Relaxed surfaces of HgSnS (P21/m)

Miller indices refer to the conventional cell with roughly a = 6.4 Å, b = 3.9 Å, c = 7.7 Å, beta = 112.7°. A slab's termination, or an adsorbate's site, needn't be the most stable one. Unless it was free, the lattice is the bulk crystal's, which may come from another functional.

A (001) slab (4 Hg, 4 S and 4 Sn atoms), relaxed in r2SCAN+rVV10:
12
Lattice="3.9178 0 0 0 6.3036 0 0 0 25.878" pbc="T T F"
Hg 2.938 0.711 7.018
S 0.979 3.726 8.186
Sn 2.938 4.748 9.581
Sn 0.979 1.545 9.651
S 2.938 2.551 11.077
Hg 0.979 5.761 12.092
Hg 2.938 4.15 13.786
S 0.979 1.057 14.801
Sn 2.938 2.063 16.227
Sn 0.979 5.163 16.297
S 2.938 6.185 17.692
Hg 0.979 2.897 18.86

A (10-2) slab (8 Hg, 8 S and 8 Sn atoms), relaxed in r2SCAN+rVV10:
24
Lattice="3.9178 0 0 0 11.9317 0 0 0 27.8591" pbc="T T F"
S 2.938 3.625 7.103
Sn 0.979 5.298 7.594
Hg 0.979 0.485 7.9
Hg 2.938 7.428 9.183
Sn 2.938 2.749 9.549
S 0.979 4.419 10.081
S 2.938 10.454 10.661
Sn 0.979 0.154 11.266
Hg 0.979 7.24 11.548
Hg 2.938 2.409 12.773
Sn 2.938 9.447 13.106
S 0.979 11.086 13.716
S 2.938 5.224 14.143
Sn 0.979 6.863 14.753
Hg 0.979 1.969 15.087
Hg 2.938 9.07 16.311
Sn 2.938 4.224 16.593
S 0.979 5.856 17.198
S 2.938 11.891 17.778
Sn 0.979 1.63 18.31
Hg 0.979 8.882 18.676
Hg 2.938 3.894 19.959
Sn 2.938 11.012 20.265
S 0.979 0.754 20.756
